Relaxed crystal structures

Pr4InTe3 (Pm-3m), relaxed in r2SCAN+rVV10:
{"group": "Pm-3m", "cell": {"a": 6.391}, "sites": [["Pr", "1a", 0, 0, 0], ["Pr", "3c", 0, 0.5, 0.5], ["In", "1b", 0.5, 0.5, 0.5], ["Te", "3d", 0.5, 0, 0]]}

InTe (Fm-3m), relaxed in r2SCAN+rVV10:
{"group": "Fm-3m", "cell": {"a": 6.19}, "sites": [["In", "4a", 0, 0, 0], ["Te", "4b", 0.5, 0.5, 0.5]]}

PrYTe2 (R-3m), relaxed in r2SCAN+rVV10:
{"group": "R-3m", "cell": {"a": 4.393, "c": 22.018}, "sites": [["Pr", "3a", 0, 0, 0], ["Y", "3b", 0, 0, 0.5], ["Te", "6c", 0, 0, 0.2452]]}

PrPd2In (Fm-3m), relaxed in r2SCAN+rVV10:
{"group": "Fm-3m", "cell": {"a": 6.892}, "sites": [["Pr", "4a", 0, 0, 0], ["In", "4b", 0.5, 0.5, 0.5], ["Pd", "8c", 0.25, 0.25, 0.25]]}

ErPd2In (Fm-3m), relaxed in r2SCAN+rVV10:
{"group": "Fm-3m", "cell": {"a": 6.663}, "sites": [["Er", "4a", 0, 0, 0], ["In", "4b", 0.5, 0.5, 0.5], ["Pd", "8c", 0.25, 0.25, 0.25]]}

PrNdTe2 (R-3m), relaxed in r2SCAN+rVV10:
{"group": "R-3m", "cell": {"a": 4.493, "c": 22.022}, "sites": [["Pr", "3a", 0, 0, 0], ["Nd", "3b", 0, 0, 0.5], ["Te", "6c", 0, 0, 0.2491]]}

CaPr3Te4 (Pm-3m), relaxed in r2SCAN+rVV10:
{"group": "Pm-3m", "cell": {"a": 6.373}, "sites": [["Ca", "1a", 0, 0, 0], ["Pr", "3c", 0, 0.5, 0.5], ["Te", "1b", 0.5, 0.5, 0.5], ["Te", "3d", 0.5, 0, 0]]}

LaPrTe2 (R-3m), relaxed in r2SCAN+rVV10:
{"group": "R-3m", "cell": {"a": 4.551, "c": 22.132}, "sites": [["Pr", "3a", 0, 0, 0], ["La", "3b", 0, 0, 0.5], ["Te", "6c", 0, 0, 0.2509]]}

PrTbTe2 (R-3m), relaxed in r2SCAN+rVV10:
{"group": "R-3m", "cell": {"a": 4.396, "c": 21.979}, "sites": [["Pr", "3a", 0, 0, 0], ["Tb", "3b", 0, 0, 0.5], ["Te", "6c", 0, 0, 0.2454]]}

PrNdTe2 (P4/mmm), relaxed in r2SCAN+rVV10:
{"group": "P4/mmm", "cell": {"a": 4.493, "c": 6.356}, "sites": [["Pr", "1a", 0, 0, 0], ["Nd", "1d", 0.5, 0.5, 0.5], ["Te", "1c", 0.5, 0.5, 0], ["Te", "1b", 0, 0, 0.5]]}

PrNdTe2 (R3m), relaxed in r2SCAN+rVV10:
{"group": "R3m", "cell": {"a": 4.366, "c": 23.457}, "sites": [["Pr", "3a", 0, 0, 0], ["Nd", "3a", 0, 0, 0.1754], ["Te", "3a", 0, 0, 0.5859], ["Te", "3a", 0, 0, 0.7561]]}

PrNdTe2 (P-3m1), relaxed in r2SCAN+rVV10:
{"group": "P-3m1", "cell": {"a": 4.381, "c": 7.863}, "sites": [["Pr", "1a", 0, 0, 0], ["Nd", "1b", 0, 0, 0.5], ["Te", "2d", "1/3", "2/3", 0.2528]]}

PrNdTe2 (P63mc), relaxed in r2SCAN+rVV10:
{"group": "P6_3mc", "cell": {"a": 4.422, "c": 15.262}, "sites": [["Te", "2a", 0, 0, 0], ["Pr", "2b", "1/3", "2/3", 0.119], ["Nd", "2b", "1/3", "2/3", 0.3839], ["Te", "2b", "1/3", "2/3", 0.7528]]}
